Relaxed crystal structures

Pt2OS (P-4m2), relaxed in HSE06:
{"group": "P-4m2", "cell": {"a": 3.299, "c": 5.652}, "sites": [["Pt", "2g", 0, 0.5, 0.238], ["O", "1a", 0, 0, 0], ["S", "1d", 0, 0, 0.5]]}

Pt2OS (P-4m2), relaxed in HSEsol:
{"group": "P-4m2", "cell": {"a": 3.264, "c": 5.625}, "sites": [["Pt", "2g", 0, 0.5, 0.2375], ["O", "1a", 0, 0, 0], ["S", "1d", 0, 0, 0.5]]}

Pt2SeS (P-4), relaxed in HSE06:
{"group": "P-4", "cell": {"a": 6.587, "c": 6.766}, "sites": [["Pt", "1a", 0, 0, 0], ["Pt", "1b", 0, 0, 0.5], ["Pt", "2g", 0, 0.5, 0.7587], ["Pt", "4h", 0.4701, 0.2556, 0.7601], ["S", "4h", 0.1918, 0.3052, 0.977], ["Se", "4h", 0.1959, 0.3094, 0.5236]]}

K2PtS (Cmcm), relaxed in HSE06:
{"group": "Cmcm", "cell": {"a": 9.41, "b": 7.114, "c": 6.096}, "sites": [["K", "8g", 0.178, 0.6457, 0.25], ["Pt", "4a", 0, 0, 0], ["S", "4c", 0, 0.2498, 0.25]]}

Rb2PtS (Cmcm), relaxed in HSE06:
{"group": "Cmcm", "cell": {"a": 9.934, "b": 6.842, "c": 7.139}, "sites": [["Rb", "8g", 0.1767, 0.648, 0.25], ["Pt", "4a", 0, 0, 0], ["S", "4c", 0, 0.2171, 0.25]]}

K2PdS (Cmcm), relaxed in HSE06:
{"group": "Cmcm", "cell": {"a": 9.377, "b": 7.257, "c": 5.975}, "sites": [["K", "8g", 0.1755, 0.6453, 0.25], ["Pd", "4a", 0, 0, 0], ["S", "4c", 0, 0.2552, 0.25]]}

Rb2PdS (Cmcm), relaxed in HSE06:
{"group": "Cmcm", "cell": {"a": 9.855, "b": 7.451, "c": 6.166}, "sites": [["Rb", "8g", 0.1747, 0.6465, 0.25], ["Pd", "4a", 0, 0, 0], ["S", "4c", 0, 0.2443, 0.25]]}

Na2PdS (Cmcm), relaxed in HSE06:
{"group": "Cmcm", "cell": {"a": 8.334, "b": 6.586, "c": 5.741}, "sites": [["Na", "8g", 0.1803, 0.6488, 0.25], ["Pd", "4a", 0, 0, 0], ["S", "4c", 0, 0.2816, 0.25]]}

Cs2PdS (Cmcm), relaxed in HSE06:
{"group": "Cmcm", "cell": {"a": 10.438, "b": 7.576, "c": 6.455}, "sites": [["Cs", "8g", 0.175, 0.651, 0.25], ["Pd", "4a", 0, 0, 0], ["S", "4c", 0, 0.2319, 0.25]]}

K2PdS (Cmme), relaxed in HSE06:
{"group": "Cmme", "cell": {"a": 9.84, "b": 7.655, "c": 6.2}, "sites": [["K", "8n", 0.179, 0.25, 0.7382], ["Pd", "4c", 0, 0, 0], ["S", "4g", 0, 0.25, 0.2249]]}

K2PdS (P3121), relaxed in HSE06:
{"group": "P3_121", "cell": {"a": 7.757, "c": 6.234}, "sites": [["K", "6c", 0.4384, 0.228, 0.8864], ["Pd", "3b", 0.8378, 0, "5/6"], ["S", "3a", 0.3159, 0, "1/3"]]}
